Relaxed surfaces of TaV2C2 (R-3m)

Miller indices refer to the conventional cell with roughly a = 3.0 Å, c = 20.8 Å. A slab's termination, or an adsorbate's site, needn't be the most stable one. Unless it was free, the lattice is the bulk crystal's, which may come from another functional.

A (01-15) slab (12 C, 6 Ta and 12 V atoms), relaxed in LDA:
30
Lattice="2.9844 0 0 1.4922 8.1371 0 0 0 26.2839" pbc="T T F"
C 2.985 1.093 7.601
C 2.985 4.28 7.568
Ta 1.493 2.703 7.72
V 1.493 5.538 7.781
V 2.985 7.954 7.941
V 2.987 4.196 9.708
C 1.493 2.884 9.821
Ta 2.985 1.311 9.874
C 2.985 7.841 9.873
V 1.491 6.501 10.052
V 1.494 2.837 11.841
C 2.985 1.53 12.036
Ta 2.985 8.064 12.046
C 1.492 6.46 12.061
V 2.983 5.152 12.234
V 2.985 1.473 14.05
C 1.492 0.165 14.223
C 2.984 5.095 14.248
Ta 1.492 6.699 14.238
V 1.491 3.788 14.443
V 1.493 0.124 16.232
Ta 2.984 5.314 16.41
C 1.492 6.921 16.411
C 1.491 3.741 16.463
V 2.982 2.429 16.576
V 1.492 6.808 18.343
V 1.491 1.087 18.503
Ta 1.491 3.922 18.564
C 2.983 2.346 18.716
C 2.983 5.532 18.683

A (0001) slab (4 C, 2 Ta and 4 V atoms), relaxed in LDA:
10
Lattice="2.9844 0 0 -1.4922 2.5845 0 0 0 26.5319" pbc="T T F"
V 0 0 7.509
C 1.492 0.862 8.425
Ta 0 1.723 9.82
C 0 0 11.173
V 1.492 0.862 12.178
V 0 1.723 14.354
C 0 0 15.359
Ta 1.492 0.862 16.711
C 0 1.723 18.107
V 0 0 19.023

A (01-18) slab (12 C, 6 Ta and 12 V atoms), relaxed in LDA:
30
Lattice="2.9844 0 0 0 9.7549 0 0 0 24.9473" pbc="T T F"
C 1.492 4.595 7.489
V 0 3.323 7.56
Ta 0 6.15 7.976
C 1.492 7.71 8.17
V 0 8.908 8.62
V 1.492 1.334 9.311
C 0 2.685 9.364
Ta 1.492 4.282 9.749
C 0 5.837 10.06
V 1.492 7.141 10.244
V 0 9.303 11.103
C 1.492 0.882 11.209
Ta 0 2.451 11.557
C 1.492 4.012 11.899
V 0 5.329 12.017
V 1.492 7.502 12.93
C 0 8.818 13.048
Ta 1.492 0.624 13.391
C 0 2.194 13.738
V 1.492 3.527 13.844
V 0 5.69 14.703
C 1.492 6.994 14.888
Ta 0 8.548 15.198
C 1.492 0.39 15.583
V 0 1.741 15.636
V 1.492 3.922 16.327
C 0 5.12 16.777
Ta 1.492 6.68 16.972
V 1.492 9.507 17.387
C 0 8.236 17.458

A (0 1 -1 11) slab (14 C, 7 Ta and 14 V atoms), relaxed in LDA:
35
Lattice="2.9844 0 0 1.4922 11.7245 0 0 0 25.8236" pbc="T T F"
V 2.984 2.81 7.566
C 1.492 4.062 7.707
Ta 2.984 5.511 8.443
C 1.492 7.015 8.873
V 1.492 0.572 9.017
C 2.984 1.832 9.248
V 2.984 8.116 9.505
Ta 1.492 3.361 9.88
C 2.984 4.851 10.44
V 1.492 10.175 10.523
V 1.492 6.112 10.834
C 2.984 11.48 10.771
Ta 2.984 1.273 11.384
C 1.492 2.758 11.967
V 2.984 8.126 12.012
V 2.984 4.048 12.295
C 1.492 9.424 12.33
Ta 2.984 10.915 12.912
C 2.984 0.681 13.494
V 1.492 6.057 13.529
V 1.492 1.979 13.812
C 2.984 7.347 13.857
Ta 1.492 8.832 14.439
V 2.984 3.993 14.99
C 2.984 10.35 15.052
V 1.492 11.655 15.3
C 1.492 5.254 15.383
Ta 2.984 6.745 15.943
V 1.492 1.989 16.319
C 1.492 8.273 16.576
V 2.984 9.534 16.807
C 2.984 3.091 16.951
Ta 1.492 4.594 17.381
C 2.984 6.043 18.117
V 1.492 7.295 18.258
